Relaxed surfaces of TiZr2O6 (P-62m)

Miller indices refer to the conventional cell with roughly a = 5.5 Å, c = 3.2 Å. A slab's termination, or an adsorbate's site, needn't be the most stable one. Unless it was free, the lattice is the bulk crystal's, which may come from another functional.

A (10-10) slab (36 O, 6 Ti and 12 Zr atoms), relaxed in r2SCAN:
54
Lattice="3.1569 0 0 0 11.1102 0 0 0 28.5071" pbc="T T F"
O 2.057 2.358 6.68
O 1.101 7.913 6.68
Zr 0.514 2.758 7.721
Zr 2.644 8.314 7.721
O 0.796 4.777 7.931
O 2.362 10.332 7.931
O 0.239 1.202 9.166
O 2.919 6.757 9.166
Ti 1.533 5.325 9.477
Ti 1.624 10.881 9.477
O 1.726 3.189 9.57
O 1.432 8.744 9.57
O 0.023 4.755 10.588
O 3.135 10.31 10.588
Zr 0.106 2.622 10.972
Zr 3.052 8.177 10.972
O 1.652 1.032 11.323
O 1.506 6.587 11.323
O 1.592 3.827 12.295
O 1.566 9.382 12.295
Zr 3.148 5.432 12.624
Zr 0.01 10.987 12.624
O 0.034 1.972 13.006
O 3.124 7.527 13.006
O 1.579 0.428 14.222
Ti 1.579 2.671 14.222
O 0 4.052 14.222
O 1.579 5.983 14.222
Ti 1.579 8.226 14.222
O 0 9.607 14.222
O 3.124 1.972 15.438
O 0.034 7.527 15.438
Zr 0.01 5.432 15.821
Zr 3.148 10.987 15.821
O 1.566 3.827 16.149
O 1.592 9.382 16.149
O 1.506 1.032 17.121
O 1.652 6.587 17.121
Zr 3.052 2.622 17.472
Zr 0.106 8.177 17.472
O 3.135 4.755 17.857
O 0.023 10.31 17.857
O 1.432 3.189 18.875
O 1.726 8.744 18.875
Ti 1.624 5.325 18.968
Ti 1.533 10.881 18.968
O 2.919 1.202 19.279
O 0.239 6.757 19.279
O 2.362 4.777 20.514
O 0.796 10.332 20.514
Zr 2.644 2.758 20.723
Zr 0.514 8.314 20.723
O 1.101 2.358 21.764
O 2.057 7.913 21.764
